Relaxed structures: Pm-3m BaZrO3(110) on I-42d CdSnP2(110)

2 cells of BaZrO3(110) on 1 of CdSnP2(110), with [1-11] along [1-11]; the film is strained by −0.4% and −2.5% in the plane and +1.2% along its normal. The learned potential PET-MAD placed the film on the substrate, for up to three pairs of terminations. DFT then relaxed up to 6 Å on each side of the interface, with the rest of the substrate held and the rest of the film rigid, and the same atoms of each slab alone.

The interface (14 Ba, 11 Cd, 42 O, 22 P, 11 Sn and 14 Zr atoms), relaxed in r2SCAN+rVV10:
114
Lattice="7.1345 0 0 -2.2365 6.7749 0 0 0 57.6" pbc="T T F"
P 2.388 6.079 7.227
P -0.136 2.598 7.5
Sn 6.722 0.167 8.024
Cd 2.161 3.69 8.001
Cd 1.385 6.757 9.537
P -1.054 5.945 9.649
P 3.621 2.551 9.736
Sn 5.981 3.425 9.654
P 0.04 2.584 11.731
Cd 7.121 0.014 11.797
Sn 2.427 3.386 11.785
P 2.462 5.911 11.763
P 3.601 2.514 13.822
Sn 3.567 0 13.855
Cd -1.118 3.388 13.855
P -1.046 5.955 13.888
Sn 0 0 15.945
Cd 2.449 3.388 15.945
P 2.521 5.955 15.912
P 0.034 2.514 15.978
Cd 3.567 0 18.035
Sn -1.118 3.388 18.035
P -1.084 5.902 18.002
P 3.64 2.567 18.068
Cd 0 0 20.125
P 0.072 2.567 20.092
Sn 2.449 3.388 20.125
P 2.483 5.902 20.158
Sn 3.567 0 22.215
P 3.601 2.514 22.182
Cd -1.118 3.388 22.215
P -1.046 5.955 22.248
Sn 7.115 0.006 24.291
P 0.044 2.527 24.333
Cd 2.46 3.391 24.294
P 2.497 5.958 24.297
P 3.681 2.48 26.368
Sn -1.115 3.398 26.392
P -1.149 5.917 26.371
Cd 1.305 6.69 26.478
Cd 6.833 0.069 28.299
Sn 2.436 3.493 28.261
P 0.015 2.675 28.51
P 2.16 5.901 28.746
O 3.323 2.872 30.027
O -1.408 6.362 30.212
Zr -0.059 5.46 31.275
Ba 1.129 1.956 31.415
Zr 4.606 2.057 31.375
O -1.194 3.664 31.506
Ba 3.625 5.342 31.454
O 3.469 0.326 31.579
O 5.979 1.053 32.656
O 1.292 4.44 32.692
O 3.638 2.796 32.921
O -1.037 6.136 32.953
Zr -0.097 0.296 34.316
Ba 3.46 0.294 34.319
O 1.126 1.991 34.325
Ba -1.205 3.701 34.31
Zr 2.327 3.702 34.324
O 3.57 5.385 34.343
O 5.864 1.147 35.812
O 3.518 2.842 35.815
O 1.178 4.534 35.812
O -1.168 6.229 35.815
O 3.469 0.3 37.312
Ba 1.124 1.994 37.313
Zr 4.692 1.994 37.313
O -1.217 3.687 37.312
Zr 0.007 5.381 37.313
Ba 3.573 5.382 37.313
O 5.86 1.148 38.817
O 3.521 2.84 38.814
O 1.175 4.535 38.817
O -1.164 6.228 38.814
Zr -0.1 0.3 40.315
Ba 3.467 0.3 40.315
O 1.126 1.993 40.314
Zr 2.349 3.687 40.315
Ba 5.916 3.688 40.315
O 3.575 5.381 40.314
O 5.864 1.147 41.815
O 3.518 2.842 41.819
O 1.178 4.534 41.815
O -1.168 6.229 41.819
O 3.469 0.3 43.316
Ba 1.124 1.994 43.317
Zr 4.692 1.994 43.316
O -1.217 3.687 43.316
Zr 0.007 5.381 43.316
Ba 3.573 5.382 43.317
O 5.86 1.148 44.82
O 3.521 2.84 44.817
O 1.175 4.535 44.82
O -1.164 6.228 44.817
Ba 3.468 0.306 46.28
Zr 7.011 0.32 46.332
O 1.139 1.985 46.327
Ba -1.218 3.693 46.28
Zr 2.326 3.708 46.332
O 3.588 5.372 46.327
O 3.671 2.733 47.646
O -1.015 6.12 47.646
O 5.961 1.075 47.935
O 1.276 4.463 47.935
Ba 1.096 2.018 49.343
Zr 4.529 2.116 49.305
Ba 3.545 5.406 49.343
Zr -0.156 5.504 49.305
O 3.604 0.204 49.452
O -1.082 3.591 49.452
O 3.228 3.052 50.367
O -1.458 6.44 50.367

The strained slab of Pm-3m BaZrO3(110) alone (14 Ba, 42 O and 14 Zr atoms), relaxed in r2SCAN+rVV10:
70
Lattice="7.1345 0 0 -2.2365 6.7749 0 0 0 33.6" pbc="T T F"
O 3.209 3.028 6.753
O -1.477 6.416 6.753
O 3.574 0.185 7.67
O -1.112 3.573 7.67
Ba 1.066 1.998 7.755
Zr 4.504 2.091 7.818
Ba 3.515 5.386 7.755
Zr -0.181 5.479 7.818
O 5.933 1.058 9.178
O 1.248 4.446 9.177
O 3.642 2.715 9.475
O -1.044 6.102 9.475
Ba 3.437 0.285 10.835
Zr 6.981 0.301 10.782
O 1.106 1.969 10.79
Zr 2.296 3.688 10.782
Ba 5.886 3.672 10.835
O 3.555 5.356 10.79
O 5.833 1.13 12.296
O 3.487 2.825 12.3
O 1.147 4.518 12.296
O -1.199 6.213 12.3
O 3.438 0.283 13.796
Ba 1.093 1.978 13.797
Zr 4.661 1.978 13.797
O 5.887 3.671 13.796
Zr -0.024 5.365 13.797
Ba 3.542 5.365 13.797
O 5.829 1.131 15.301
O 3.49 2.824 15.298
O 1.144 4.519 15.301
O -1.195 6.211 15.298
Ba 3.436 0.284 16.799
Zr 7.004 0.284 16.799
O 1.095 1.977 16.798
Zr 2.318 3.671 16.799
Ba 5.885 3.671 16.799
O 3.544 5.365 16.798
O 5.833 1.13 18.299
O 3.487 2.825 18.303
O 1.147 4.518 18.299
O -1.199 6.213 18.303
O 3.438 0.283 19.8
Ba 1.093 1.978 19.801
Zr 4.661 1.978 19.8
O 5.887 3.671 19.8
Zr -0.024 5.365 19.8
Ba 3.542 5.365 19.801
O 5.829 1.131 21.304
O 3.49 2.824 21.301
O 1.144 4.519 21.304
O -1.195 6.211 21.301
Ba 3.437 0.289 22.764
Zr 6.98 0.304 22.816
O 1.108 1.968 22.811
Zr 2.295 3.691 22.816
Ba 5.886 3.677 22.764
O 3.557 5.356 22.811
O 3.64 2.717 24.13
O -1.046 6.104 24.13
O 5.93 1.059 24.419
O 1.245 4.446 24.419
Ba 1.065 2.002 25.827
Zr 4.498 2.1 25.789
Ba 3.514 5.389 25.827
Zr -0.187 5.487 25.789
O 3.573 0.188 25.936
O -1.112 3.575 25.936
O 3.196 3.036 26.851
O -1.489 6.424 26.851
